Relaxed point defects in CaP2As (P-1)

Each is one defect in a periodic cell, named by the atoms that it adds and removes. Nearby atoms may have rearranged, and its site needn't be the most stable one. Unless it was free, the lattice is the bulk crystal's, which may come from another functional.

One Ca vacancy (As12Ca11P24, charge -2), loosely relaxed in r2SCAN:
47
Lattice="-3.2819 7.4533 5.4471 -1.9145 -9.3764 5.2505 11.4077 -0.0176 0.0233" pbc="T T T"
As -0.578 -0.825 2.149
As 5.097 -0.877 2.155
P 2.375 -2.99 2.623
P 8.106 -3.031 2.665
P 2.845 -0.788 2.654
P 8.587 -0.836 2.71
P 3.8 2.598 2.662
P 9.508 2.552 2.65
As 5.873 -2.951 3.229
As 0.131 -2.945 3.19
As 1.59 2.638 3.207
As 7.286 2.665 3.261
Ca -1.794 -5.153 4.574
Ca 3.867 -4.852 4.565
Ca -0.397 0.767 4.582
Ca 5.26 0.763 4.577
P 6.721 -5.867 4.69
P 1.141 -5.773 4.707
P 2.515 -0.25 4.755
P 8.213 -0.239 4.792
P -1.798 5.336 4.775
P 3.963 5.404 4.859
P 7.905 -7.377 5.81
P 2.304 -7.267 5.829
P 3.69 -1.732 5.923
Ca 5.143 -8.309 6.023
P -1.993 -1.667 5.955
P -0.565 3.907 5.962
P 5.154 3.906 6
Ca 0.916 -2.739 6.08
Ca 2.367 2.974 6.127
Ca 6.649 -2.624 6.173
Ca 8.074 2.94 6.165
As 6.045 0.954 7.446
As -1.073 -4.61 7.502
As 4.642 -4.588 7.52
As 0.396 1.012 7.495
P -3.325 -4.615 7.963
P 2.393 -4.576 8.029
P 3.347 -1.155 8.008
P -2.356 -1.07 8.03
P 3.818 1.045 8.045
P -1.834 1.124 8.076
As 1.104 -1.098 8.538
As 6.868 -1.005 8.699
Ca -1.048 -2.886 10
Ca 4.875 -2.904 9.999

One As vacancy (As11Ca12P24, charge +1), loosely relaxed in r2SCAN:
47
Lattice="-3.2819 7.4533 5.4471 -1.9145 -9.3764 5.2505 11.4077 -0.0176 0.0233" pbc="T T T"
Ca 7.032 1.124 0.883
As -0.599 -0.85 2.085
As 5.075 -0.835 2.13
P 2.391 -2.957 2.603
P 8.08 -3.007 2.628
P 8.554 -0.814 2.668
P 2.843 -0.75 2.655
P 9.512 2.511 2.705
P 3.575 2.753 2.657
As 0.175 -2.876 3.231
As 5.847 -2.916 3.185
As 7.298 2.716 3.353
Ca 3.868 -4.857 4.457
P 1.071 -5.805 4.63
Ca -1.849 -4.791 4.627
Ca -0.524 0.645 4.65
Ca 5.231 0.779 4.649
Ca 1.055 6.314 4.634
P 6.796 -5.796 4.719
P 2.456 -0.175 4.739
P -1.667 5.335 4.748
P 8.172 -0.27 4.758
P 3.981 5.395 4.847
P 7.869 -7.382 5.845
P 2.118 -7.274 5.902
P -2.041 -1.734 5.906
P 3.647 -1.648 5.938
P -0.557 3.864 5.964
P 5.139 3.875 5.983
Ca 6.613 -2.689 6.144
Ca 2.389 2.942 6.132
Ca -0.635 -8.043 6.169
Ca 0.91 -2.618 6.154
Ca 8.049 2.948 6.246
As 4.592 -4.68 7.375
As -0.811 -4.978 7.545
As 0.391 0.963 7.458
As 6.115 0.979 7.588
P -3.124 -4.736 7.982
P 2.358 -4.514 7.994
P -2.327 -1.17 8.003
P 3.363 -1.11 8.039
P -1.839 1.026 8.017
P 3.871 1.075 8.084
As 6.879 -1.093 8.676
As 1.137 -1.029 8.663
Ca 4.848 -3.047 9.88

One As vacancy (As11Ca12P24, charge -1), loosely relaxed in r2SCAN:
47
Lattice="-3.2819 7.4533 5.4471 -1.9145 -9.3764 5.2505 11.4077 -0.0176 0.0233" pbc="T T T"
As 5.087 -0.855 2.104
As -0.572 -0.797 2.162
P 2.389 -2.96 2.576
P 8.098 -2.995 2.647
P 2.852 -0.744 2.644
P 8.57 -0.792 2.685
P 3.78 2.577 2.662
P 9.505 2.607 2.685
As 0.165 -2.911 3.191
As 5.853 -2.947 3.166
As 7.274 2.66 3.245
Ca 3.851 -4.832 4.572
Ca 5.262 0.779 4.583
P 6.737 -5.855 4.679
P 1.106 -5.812 4.685
Ca -1.906 -4.824 4.655
P 2.466 -0.196 4.733
Ca -0.53 0.731 4.7
P -1.765 5.344 4.746
Ca 6.75 6.4 4.721
P 8.157 -0.224 4.767
P 3.961 5.341 4.833
P 7.891 -7.367 5.834
P 2.349 -7.275 5.841
P -2.063 -1.697 5.9
P 3.626 -1.711 5.891
P -0.546 3.895 5.924
Ca 5.137 -8.296 6.02
P 5.176 3.889 6.006
Ca 2.409 2.935 6.063
Ca 0.859 -2.843 6.166
Ca 6.571 -2.615 6.194
Ca 8.067 2.935 6.157
Ca -0.508 -7.796 6.354
As 4.646 -4.598 7.497
As 0.408 1.008 7.523
As -1.01 -5.019 7.618
As 6.096 0.977 7.575
P -3.269 -4.593 7.909
P 2.39 -4.654 7.998
P 3.338 -1.166 7.988
P -2.337 -1.139 8.008
P 3.843 1.029 8.047
P -1.839 1.059 8.045
As 1.111 -1.103 8.558
As 6.902 -1.045 8.769
Ca -0.927 -3.08 9.858

One P vacancy (As12Ca12P23, charge +1), relaxed in r2SCAN:
47
Lattice="-3.2819 7.4533 5.4471 -1.9145 -9.3764 5.2505 11.4077 -0.0176 0.0233" pbc="T T T"
Ca 7.012 1.093 0.891
As -0.628 -0.844 2.123
As 5.035 -0.829 2.142
P 2.363 -2.972 2.631
P 8.035 -3.007 2.645
P 2.806 -0.763 2.676
P 8.523 -0.822 2.698
P 9.479 2.509 2.725
As 3.168 2.894 2.741
As 0.144 -2.893 3.238
As 5.792 -2.929 3.185
As 7.257 2.69 3.359
Ca 3.774 -4.89 4.514
P 0.981 -5.83 4.628
Ca -1.87 -4.797 4.596
Ca -0.56 0.665 4.672
Ca 5.251 0.679 4.705
Ca 1.022 6.343 4.657
P 6.756 -5.794 4.763
P 8.139 -0.288 4.787
P 2.436 -0.166 4.761
P -1.69 5.329 4.783
P 3.938 5.46 4.926
P 7.86 -7.373 5.867
P 2.013 -7.282 5.93
P -2.052 -1.746 5.904
Ca -0.678 -8.212 6.016
P 3.629 -1.639 5.96
P -0.565 3.858 5.987
P 5.107 3.906 5.998
Ca 6.617 -2.809 6.11
Ca 0.88 -2.539 6.155
Ca 2.379 2.912 6.16
Ca 8.028 2.942 6.242
As 4.529 -4.673 7.429
As -0.832 -4.866 7.469
As 0.339 0.982 7.484
As 6.068 0.989 7.593
P -3.159 -4.732 8.017
P -2.374 -1.178 7.995
P -1.897 1.013 8.024
P 2.337 -4.372 8.058
P 3.314 -1.09 8.06
P 3.829 1.092 8.122
As 6.8 -1.142 8.573
As 1.085 -1.006 8.687
Ca 4.799 -3.027 9.913

One P vacancy (As12Ca12P23, charge -1), loosely relaxed in r2SCAN:
47
Lattice="-3.2819 7.4533 5.4471 -1.9145 -9.3764 5.2505 11.4077 -0.0176 0.0233" pbc="T T T"
Ca 1.325 1.115 0.862
As -0.644 -0.857 2.065
As 5.184 -0.9 2.108
P 2.376 -2.985 2.607
P 2.924 -0.803 2.648
P 3.905 2.696 2.63
P 8.146 -3.055 2.658
P 8.534 -0.84 2.668
P 9.57 2.639 2.726
As 0.164 -2.863 3.25
As 5.906 -2.937 3.291
As 1.706 2.766 3.347
As 7.377 2.756 3.399
Ca -1.896 -4.847 4.569
Ca 3.745 -4.818 4.566
Ca -0.408 0.749 4.591
Ca 5.304 0.824 4.61
Ca 6.544 6.022 4.603
P 1.02 -5.862 4.664
P 6.731 -5.86 4.666
P 2.571 -0.213 4.731
P 8.218 -0.217 4.753
P -1.771 5.411 4.829
P 2.158 -7.39 5.785
P 7.926 -7.302 5.883
P -2.028 -1.705 5.891
P 3.705 -1.74 5.892
P -0.61 3.893 5.969
P 5.081 3.92 6
Ca 5.104 -8.042 6.136
Ca 0.95 -2.687 6.131
Ca 6.617 -2.616 6.165
Ca 2.396 2.935 6.281
Ca 7.96 2.947 6.312
As 4.724 -4.726 7.274
As -1.037 -4.58 7.487
As 6.086 0.918 7.541
As 0.366 0.949 7.559
P 2.497 -4.54 7.826
P -3.28 -4.524 7.999
P -2.379 -1.154 7.985
P 3.352 -1.24 7.999
P -1.888 1.023 8.041
P 3.854 0.952 8.063
As 1.145 -1.142 8.634
As 6.824 -1.132 8.688
Ca -1.001 -2.91 9.932

One P vacancy (As12Ca12P23, charge -3), loosely relaxed in r2SCAN:
47
Lattice="-3.2819 7.4533 5.4471 -1.9145 -9.3764 5.2505 11.4077 -0.0176 0.0233" pbc="T T T"
Ca 7.07 1.071 0.807
As -0.61 -0.869 2.15
As 5.07 -0.849 2.161
P 2.373 -2.987 2.658
P 8.069 -3.003 2.669
P 2.837 -0.777 2.687
P 8.555 -0.808 2.693
P 9.498 2.596 2.713
As 5.832 -2.947 3.242
As 7.258 2.765 3.237
As 0.162 -2.936 3.279
As 1.666 2.519 3.403
Ca 3.799 -4.969 4.624
Ca -1.831 -4.875 4.595
Ca -0.433 0.804 4.592
Ca 5.202 0.864 4.578
P 1.12 -5.997 4.664
P 6.782 -5.848 4.706
P 2.49 -0.206 4.77
P 8.189 -0.234 4.766
P -1.763 5.383 4.816
P 4.003 5.528 4.861
P 2.328 -7.561 5.583
P 7.958 -7.347 5.869
P -2.037 -1.729 5.873
P 3.726 -1.694 5.861
P -0.565 3.922 6.007
P 5.098 3.959 6.008
Ca -0.429 -8.162 6.122
Ca 6.619 -2.7 6.134
Ca 2.331 2.991 6.144
Ca 8.045 3.005 6.173
Ca 0.975 -2.722 6.266
As -1.008 -4.786 7.545
As 4.604 -4.495 7.48
As 0.353 1.016 7.495
As 6.07 1.017 7.51
P -3.277 -4.584 7.986
P 3.35 -1.171 7.957
P -2.352 -1.143 7.952
P 3.829 1.035 8.05
P -1.913 1.053 7.958
P 2.38 -4.702 8.102
As 6.838 -1.066 8.595
As 1.143 -0.996 8.671
Ca 4.804 -2.96 9.931
Ca -0.904 -2.937 9.906

One P vacancy (As12Ca12P23, charge -2, atomic moments summing to 0.5 μB), loosely relaxed in r2SCAN:
47
Lattice="-3.2819 7.4533 5.4471 -1.9145 -9.3764 5.2505 11.4077 -0.0176 0.0233" pbc="T T T"
Ca 7.065 1.074 0.82
As -0.603 -0.879 2.133
As 5.081 -0.864 2.166
P 2.38 -3.004 2.645
P 8.077 -2.997 2.676
P 2.846 -0.798 2.68
P 8.561 -0.806 2.698
P 9.493 2.586 2.707
As 0.168 -2.937 3.262
As 5.844 -2.941 3.259
As 7.257 2.748 3.257
As 1.741 2.567 3.351
Ca 3.812 -4.966 4.598
Ca -1.845 -4.865 4.584
Ca -0.418 0.796 4.562
Ca 5.224 0.828 4.6
P 1.12 -5.977 4.682
P 6.778 -5.842 4.712
P 2.497 -0.209 4.757
P 8.209 -0.226 4.774
P -1.75 5.374 4.8
P 3.994 5.548 4.889
P 2.289 -7.544 5.645
P 7.946 -7.352 5.864
P -2.035 -1.733 5.877
P 3.703 -1.691 5.893
P -0.568 3.905 5.989
P 5.099 3.969 6.01
Ca -0.474 -8.203 6.099
Ca 0.959 -2.715 6.217
Ca 6.612 -2.701 6.153
Ca 2.346 3.011 6.161
Ca 8.045 2.996 6.177
As -0.994 -4.751 7.526
As 4.574 -4.527 7.476
As 0.349 1.013 7.465
As 6.069 1.012 7.522
P -3.267 -4.603 7.975
P -2.349 -1.154 7.96
P 3.342 -1.145 7.989
P -1.9 1.041 7.983
P 2.351 -4.628 8.122
P 3.828 1.053 8.057
As 6.841 -1.065 8.608
As 1.111 -1.006 8.623
Ca -0.904 -2.954 9.923
Ca 4.801 -2.967 9.922

One interstitial Ca atom (As12Ca13P24, charge +2), loosely relaxed in r2SCAN:
49
Lattice="-3.2819 7.4533 5.4471 -1.9145 -9.3764 5.2505 11.4077 -0.0176 0.0233" pbc="T T T"
Ca 1.25 0.976 0.813
As -0.775 -0.836 2.019
As 5.042 -0.813 2.248
P 7.986 -2.994 2.675
P 2.294 -2.888 2.725
P 8.422 -0.778 2.697
P 3.694 2.635 2.659
P 2.801 -0.714 2.752
P 9.665 2.827 2.884
As 5.756 -2.931 3.223
As 0.051 -2.84 3.201
As 1.495 2.709 3.318
As 7.438 2.786 3.44
Ca 3.626 -4.772 4.467
Ca 7.085 5.529 4.528
P 0.845 -5.677 4.591
Ca -1.932 -4.665 4.636
Ca -0.468 0.686 4.612
P 2.441 -0.169 4.838
P 8.118 -0.195 4.798
Ca 5.211 0.776 4.774
Ca 1.113 6.365 4.766
P 6.635 -5.98 4.856
P 4.086 5.31 4.87
P -1.569 5.472 5.051
Ca 6.787 -8.948 5.229
P 1.864 -7.194 5.761
P -2.124 -1.696 5.93
P 3.601 -1.737 5.899
P 8.271 -6.877 6.067
Ca 6.529 -2.686 6.121
P 5.119 3.759 6.076
Ca 0.815 -2.572 6.188
Ca 2.309 2.852 6.231
P -0.537 3.878 6.153
Ca -3.302 2.813 6.336
Ca 4.36 -7.756 6.439
As 4.536 -4.815 7.228
As -1.011 -4.519 7.558
As 0.306 0.908 7.599
As 6.017 0.959 7.69
P 2.371 -4.588 8.017
P -2.475 -1.2 8.05
P 3.299 -1.214 7.968
P -1.947 0.975 8.069
P -3.235 -4.37 8.179
P 3.786 0.977 8.179
As 6.68 -1.187 8.641
As 1.112 -1.108 8.761

One interstitial As atom (As13Ca12P24, charge +1), loosely relaxed in r2SCAN:
49
Lattice="-3.2819 7.4533 5.4471 -1.9145 -9.3764 5.2505 11.4077 -0.0176 0.0233" pbc="T T T"
Ca 1.379 0.995 0.761
Ca 7.131 1.242 1.018
As -0.606 -0.916 2.092
As 5.139 -0.887 2.14
P 8.063 -3.036 2.569
P 8.555 -0.847 2.599
P 3.8 2.498 2.613
P 2.418 -3.02 2.694
P 2.913 -0.831 2.715
P 9.695 2.668 2.715
As 5.84 -2.978 3.186
As 1.598 2.74 3.191
As 0.218 -2.837 3.406
As 7.568 2.601 3.551
Ca 4.06 -5.238 4.381
Ca -1.769 -4.828 4.534
Ca -0.49 0.846 4.455
P 8.123 -0.19 4.631
Ca 5.32 0.777 4.606
Ca 6.769 6.273 4.636
P 1.027 -6.047 4.654
P 3.998 5.379 4.712
Ca 1.055 6.38 4.684
P 6.917 -5.735 4.753
P 2.526 -0.185 4.799
P -1.697 5.42 4.866
P 2.25 -7.483 5.811
P -2.311 -1.754 5.75
P 8.006 -7.293 5.883
As 2.35 -3.674 5.944
P 5.114 3.863 5.916
P -0.572 3.894 6.029
Ca 6.5 -2.789 6.122
P 3.683 -1.595 6.082
Ca 2.357 2.915 6.123
Ca 0.356 -1.887 6.284
Ca -3.356 3.09 6.383
As 4.843 -4.932 7.438
As -0.997 -4.517 7.417
As 0.272 0.899 7.359
As 6.121 0.944 7.503
P -2.447 -1.229 7.879
P 2.662 -4.768 7.992
P -3.228 -4.492 8.021
P -1.94 0.95 8.008
P 3.903 1.128 8.112
P 3.373 -1.03 8.171
As 6.769 -1.144 8.589
As 1.191 -0.897 8.839

One interstitial As atom (As13Ca12P24, charge +3), loosely relaxed in r2SCAN:
49
Lattice="-3.2819 7.4533 5.4471 -1.9145 -9.3764 5.2505 11.4077 -0.0176 0.0233" pbc="T T T"
As -0.684 -0.992 1.955
As 5.08 -0.812 2.089
P 9.601 2.727 2.472
P 2.4 -2.913 2.632
P 8.043 -2.919 2.641
P 3.926 2.547 2.618
P 8.512 -0.76 2.703
P 2.838 -0.728 2.697
As -0.049 1.341 3.066
As 0.171 -2.85 3.235
As 5.824 -2.868 3.196
As 7.455 2.601 3.343
As 1.742 3.105 3.417
Ca 9.506 -4.821 4.49
P 6.699 -5.755 4.599
Ca 5.322 0.673 4.603
P 1.04 -5.8 4.728
Ca 3.81 -4.611 4.794
P 2.512 -0.211 4.814
P 8.258 -0.246 4.808
P 3.92 5.246 4.752
P -1.713 5.389 4.862
Ca -0.428 0.415 5.571
P 7.969 -7.19 5.666
Ca -0.452 -8.27 5.834
P 2.249 -7.33 5.777
P -2.032 -1.806 5.92
P 3.753 -1.687 5.904
Ca 5.159 -8.175 6.006
P -0.53 3.909 6.014
P 5.215 4.001 5.989
Ca 1.036 -2.766 6.07
Ca 6.634 -2.674 6.082
Ca -3.288 2.947 6.2
Ca 2.382 2.901 6.265
As -1.062 -4.486 7.337
As 6.11 1.019 7.481
As 4.801 -4.688 7.55
P 2.526 -4.667 7.93
P -3.248 -4.465 8.025
P -2.322 -1.128 8.004
P 3.409 -1.137 7.989
P 3.868 1.062 8.003
As 0.571 1.153 8.03
P -1.772 1.093 8.123
As 1.165 -1.137 8.541
As 6.842 -1.059 8.517
Ca 4.824 -2.956 9.847
Ca -0.858 -2.967 9.918

One interstitial As atom (As13Ca12P24, charge -1), loosely relaxed in r2SCAN:
49
Lattice="-3.2819 7.4533 5.4471 -1.9145 -9.3764 5.2505 11.4077 -0.0176 0.0233" pbc="T T T"
Ca 7.112 1.046 0.812
As 5.093 -0.974 1.928
As -0.547 -0.801 2.262
P 3.813 2.424 2.518
P 2.392 -3.011 2.633
P 2.885 -0.83 2.68
P 9.461 2.536 2.718
P 8.627 -0.71 2.898
P 8.171 -2.911 3.001
As 0.169 -2.939 3.227
As 1.564 2.589 3.168
As 5.871 -2.889 3.253
As 7.23 2.624 3.307
As 3.166 5.232 4.135
Ca -1.848 -4.992 4.484
Ca 5.353 0.47 4.46
P 1.056 -5.885 4.65
P 6.739 -5.861 4.721
Ca 3.784 -4.8 4.663
Ca -0.358 0.833 4.705
P 2.557 -0.274 4.782
P -1.798 5.306 4.843
P 8.311 -0.162 4.969
P 4.594 5.886 5.628
P 2.187 -7.509 5.68
P 7.936 -7.346 5.872
Ca -0.559 -8.313 6.01
P 3.728 -1.76 5.961
P -1.976 -1.715 5.997
P -0.569 3.868 5.975
Ca 6.674 -2.758 6.114
Ca 0.914 -2.688 6.11
Ca 2.463 3.077 6.117
Ca 8.057 2.895 6.203
P 5.313 3.993 6.391
As -1.192 -4.696 7.364
As 5.962 1.014 7.382
P 2.369 -4.815 7.506
As 4.639 -4.617 7.6
As 0.438 1.136 7.576
P -3.391 -4.628 8.004
P 3.317 -1.174 8.039
P -2.349 -1.061 8.01
P -1.837 1.1 8.016
P 3.76 1.036 8.066
As 1.062 -1.065 8.545
As 6.826 -0.992 8.508
Ca -1.126 -2.848 9.835
Ca 5.08 -2.829 9.932

One interstitial As atom (As13Ca12P24, charge -3), loosely relaxed in r2SCAN:
49
Lattice="-3.2819 7.4533 5.4471 -1.9145 -9.3764 5.2505 11.4077 -0.0176 0.0233" pbc="T T T"
Ca 1.278 1.006 0.805
Ca 7.034 0.971 0.884
As 5.039 -0.89 2.048
As -0.612 -0.898 2.239
P 3.806 2.33 2.329
P 2.433 -3.095 2.705
P 8.048 -3.01 2.729
P 2.843 -0.842 2.678
P 8.548 -0.796 2.717
P 9.474 2.616 2.737
As 5.802 -3.003 3.253
As 1.643 2.582 3.268
As 7.211 2.644 3.288
As 0.257 -3.112 3.367
P 0.918 -6.186 4.506
Ca -1.841 -4.86 4.548
Ca 5.293 0.645 4.529
Ca -0.469 0.878 4.539
Ca 3.77 -4.935 4.59
Ca 0.924 6.274 4.609
P 6.765 -5.742 4.757
P 2.558 -0.157 4.753
P 8.206 -0.231 4.792
P -1.852 5.31 4.89
Ca 6.732 6.551 4.854
P 3.99 5.612 5.109
P 2.08 -7.901 5.564
P -2.1 -1.839 5.796
P 7.872 -7.348 5.894
P 3.75 -1.634 5.966
P -0.584 3.859 6.015
Ca 6.601 -2.851 6.117
P 5.102 3.954 6.071
Ca 0.855 -2.161 6.169
Ca 8.016 2.948 6.221
Ca 2.385 2.963 6.16
As 1.668 -4.863 6.52
As -0.927 -4.653 7.35
As 0.325 0.963 7.443
As 6.04 1.015 7.488
As 4.796 -4.483 7.711
P -2.398 -1.315 7.879
P -1.938 0.884 7.888
P -3.317 -4.588 8.059
P 3.391 -1.055 8.066
P 3.806 1.152 8.083
P 2.678 -3.814 8.283
As 6.774 -1.137 8.495
As 1.165 -0.94 8.75

One interstitial As atom (As13Ca12P24, charge +2, atomic moments summing to 0.5 μB), loosely relaxed in r2SCAN:
49
Lattice="-3.2819 7.4533 5.4471 -1.9145 -9.3764 5.2505 11.4077 -0.0176 0.0233" pbc="T T T"
Ca 1.371 0.999 0.815
Ca 7.147 1.2 1.001
As -0.598 -0.925 2.093
As 5.13 -0.915 2.105
P 8.07 -3.023 2.585
P 8.569 -0.843 2.611
P 3.802 2.518 2.627
P 2.414 -3.027 2.689
P 2.913 -0.843 2.716
P 9.684 2.662 2.714
As 5.857 -2.942 3.234
As 1.608 2.779 3.223
As 0.219 -2.837 3.403
As 7.545 2.6 3.52
Ca 4.085 -5.227 4.363
Ca -0.477 0.856 4.45
Ca -1.767 -4.846 4.485
P 8.144 -0.172 4.645
Ca 5.324 0.749 4.564
Ca 6.777 6.28 4.632
P 1.074 -6.034 4.651
P 4.011 5.386 4.727
P 6.93 -5.752 4.759
P 2.539 -0.189 4.801
P -1.698 5.421 4.861
P 2.249 -7.476 5.814
P -2.321 -1.748 5.765
P 8.004 -7.315 5.883
As 2.325 -3.698 5.941
P 5.11 3.861 5.931
P -0.584 3.888 6.02
P 3.656 -1.615 6.088
Ca 6.496 -2.754 6.178
Ca 2.357 2.956 6.162
Ca 0.353 -1.892 6.28
Ca -3.359 3.081 6.37
As 0.288 0.9 7.346
As 4.833 -4.943 7.414
As -1.019 -4.539 7.372
As 6.086 0.922 7.456
P -2.437 -1.223 7.892
P 2.66 -4.76 8
P -3.242 -4.498 8.016
P -1.922 0.949 7.992
P 3.882 1.12 8.109
P 3.352 -1.035 8.175
As 6.793 -1.085 8.646
As 1.163 -0.882 8.838
Ca -0.861 -3.028 9.901

One interstitial P atom (As12Ca12P25, charge +1), loosely relaxed in r2SCAN:
49
Lattice="-3.2819 7.4533 5.4471 -1.9145 -9.3764 5.2505 11.4077 -0.0176 0.0233" pbc="T T T"
Ca 1.276 0.936 0.856
Ca 7.167 1.105 0.899
As 5.113 -0.737 2.103
As -0.574 -0.905 2.159
P 8.115 -2.998 2.66
P 2.485 -2.916 2.661
P 8.606 -0.82 2.689
P 2.909 -0.704 2.724
P 9.543 2.624 2.767
P 3.802 2.721 2.857
As 5.878 -2.845 3.101
As 0.274 -2.911 3.295
As 1.56 2.706 3.252
As 7.316 2.708 3.349
P 0.543 -6.465 4.422
Ca 4.187 -4.759 4.399
Ca -1.878 -4.735 4.568
Ca -0.414 0.76 4.606
Ca 1.117 6.166 4.638
Ca 5.349 0.753 4.668
Ca 6.77 6.293 4.701
P 6.864 -5.858 4.793
P 8.245 -0.277 4.771
P 2.558 -0.149 4.82
P -1.695 5.375 4.883
P 4.035 5.398 5
P 1.624 -4.843 5.22
P -2.058 -1.887 5.765
P 7.985 -7.366 5.943
P 2.301 -6.796 5.894
P 3.707 -1.668 5.977
P -0.481 3.916 6.034
Ca 6.602 -2.728 6.086
Ca 2.439 2.861 6.144
P 5.207 3.853 6.055
Ca -3.277 2.974 6.217
Ca 0.879 -2.416 6.291
As -1.085 -4.636 7.373
As 4.608 -4.629 7.459
As 0.327 0.915 7.568
As 6.154 0.947 7.606
P -1.924 0.745 7.825
P -2.351 -1.406 7.864
P -3.288 -4.548 8.03
P 3.379 -1.145 8.074
P 2.402 -4.469 8.157
P 3.9 1.044 8.152
As 6.827 -1.206 8.561
As 1.172 -1.034 8.786

One interstitial P atom (As12Ca12P25, charge +3), loosely relaxed in r2SCAN:
49
Lattice="-3.2819 7.4533 5.4471 -1.9145 -9.3764 5.2505 11.4077 -0.0176 0.0233" pbc="T T T"
Ca 1.326 1.076 0.852
Ca 7.089 1.139 0.992
As -0.638 -0.882 2.104
As 5.035 -0.938 2.103
P 3.874 2.37 2.566
P 2.342 -2.996 2.684
P 2.824 -0.82 2.742
P 9.605 2.582 2.747
P 8.068 -2.964 2.799
P 8.57 -0.775 2.789
As 0.113 -2.894 3.257
As 5.82 -2.892 3.326
As 1.692 2.673 3.333
As 7.4 2.622 3.439
Ca -1.831 -4.872 4.529
P 1.06 -5.983 4.635
Ca 3.784 -4.87 4.569
Ca 5.332 0.589 4.606
Ca -0.391 0.742 4.552
P 6.771 -5.81 4.735
Ca 0.921 6.402 4.701
P 2.532 -0.207 4.83
P 8.277 -0.226 4.872
P -1.744 5.366 4.869
P 3.997 5.74 5.478
P 2.181 -7.565 5.696
P 7.919 -7.306 5.875
P -2.035 -1.796 5.912
P 3.667 -1.706 6.004
P -0.587 3.881 6.038
Ca 0.871 -2.487 6.135
P 5.077 3.985 6.119
Ca 6.63 -2.72 6.188
Ca -3.318 2.933 6.265
Ca 2.332 2.967 6.27
P 2.543 -4.948 7.325
As -0.981 -4.712 7.439
As 4.807 -4.773 7.503
As 0.309 1.01 7.451
As 6.09 0.964 7.504
P -3.25 -4.582 8.047
P -2.352 -1.241 7.981
P -1.923 0.936 8.01
P 3.369 -1.054 8.069
P 3.874 1.099 8.08
As 6.829 -1.067 8.643
P 1.702 -3.581 8.697
As 1.16 -0.784 8.786
Ca 4.844 -2.971 9.892

One interstitial P atom (As12Ca12P25, charge -1), loosely relaxed in r2SCAN:
49
Lattice="-3.2819 7.4533 5.4471 -1.9145 -9.3764 5.2505 11.4077 -0.0176 0.0233" pbc="T T T"
Ca 7.109 1.049 0.815
As 5.08 -0.98 1.942
As -0.544 -0.807 2.26
P 3.796 2.439 2.545
P 2.376 -3.025 2.625
P 2.876 -0.851 2.689
P 9.452 2.558 2.712
P 8.631 -0.73 2.892
P 8.167 -2.931 2.972
As 0.152 -2.951 3.225
As 1.554 2.591 3.187
As 5.873 -2.892 3.277
As 7.217 2.632 3.313
P 3.227 5.257 4.102
Ca -1.85 -4.997 4.491
Ca 5.334 0.488 4.478
P 1.058 -5.886 4.669
P 6.734 -5.861 4.725
Ca 3.786 -4.81 4.658
Ca -0.359 0.837 4.707
P 2.541 -0.275 4.781
P -1.776 5.33 4.851
P 8.301 -0.165 4.956
P 4.522 5.858 5.576
P 2.206 -7.494 5.707
P 7.936 -7.351 5.872
Ca -0.54 -8.336 6.014
P 3.722 -1.756 5.956
P -1.98 -1.714 5.99
P -0.57 3.856 5.967
Ca 0.908 -2.689 6.101
Ca 6.669 -2.75 6.132
Ca 2.476 3.205 6.093
Ca 8.063 2.885 6.201
P 5.317 3.988 6.356
As -1.171 -4.702 7.358
As 5.978 1.012 7.39
P 2.337 -4.788 7.572
As 4.621 -4.607 7.594
As 0.447 1.136 7.569
P -3.368 -4.616 8.013
P 3.308 -1.159 8.032
P -2.361 -1.074 8.01
P -1.824 1.081 8.037
P 3.772 1.044 8.065
As 1.054 -1.059 8.543
As 6.814 -1.002 8.53
Ca -1.054 -2.88 9.811
Ca 5.063 -2.844 9.949

Ca in place of one As atom (As11Ca13P24, charge +1), loosely relaxed in r2SCAN:
48
Lattice="-3.2819 7.4533 5.4471 -1.9145 -9.3764 5.2505 11.4077 -0.0176 0.0233" pbc="T T T"
As 5.144 -0.863 2.131
As -0.557 -0.75 2.142
P 3.772 2.443 2.529
P 2.437 -2.977 2.601
P 8.121 -2.961 2.64
P 2.898 -0.783 2.632
P 8.566 -0.755 2.661
P 9.619 2.684 2.756
As 0.199 -2.865 3.175
As 5.918 -2.853 3.342
As 7.381 2.692 3.33
Ca 1.114 2.729 3.56
Ca -1.845 -4.786 4.55
P 1.079 -5.883 4.637
Ca 3.84 -4.871 4.581
Ca 5.234 0.791 4.597
P 2.406 -0.175 4.699
P 8.078 -0.211 4.738
P 3.802 5.137 4.749
Ca 6.661 6.317 4.716
P 6.831 -5.85 4.779
P -1.707 5.443 4.833
Ca -0.629 0.37 4.87
P 2.345 -7.373 5.707
Ca -0.378 -8.349 5.815
P -2.171 -1.759 5.834
P 8.063 -7.308 5.933
P 3.653 -1.613 5.889
P -0.528 3.902 5.923
P 5.134 3.863 6.002
Ca 5.202 -8.176 6.083
Ca 0.962 -2.718 6.113
Ca 6.528 -2.682 6.182
Ca 8.078 2.934 6.199
Ca 2.439 2.981 6.532
As -1.073 -4.406 7.363
As 4.615 -4.646 7.49
As 0.422 0.966 7.55
As 6.083 1.007 7.523
P 2.35 -4.771 7.914
P -2.374 -1.148 7.943
P -3.295 -4.452 7.966
P 3.372 -1.152 8.003
P -1.848 1.038 7.993
P 3.881 1.033 8.145
As 1.177 -1.109 8.617
As 6.807 -1.078 8.565
Ca -0.854 -2.934 9.889
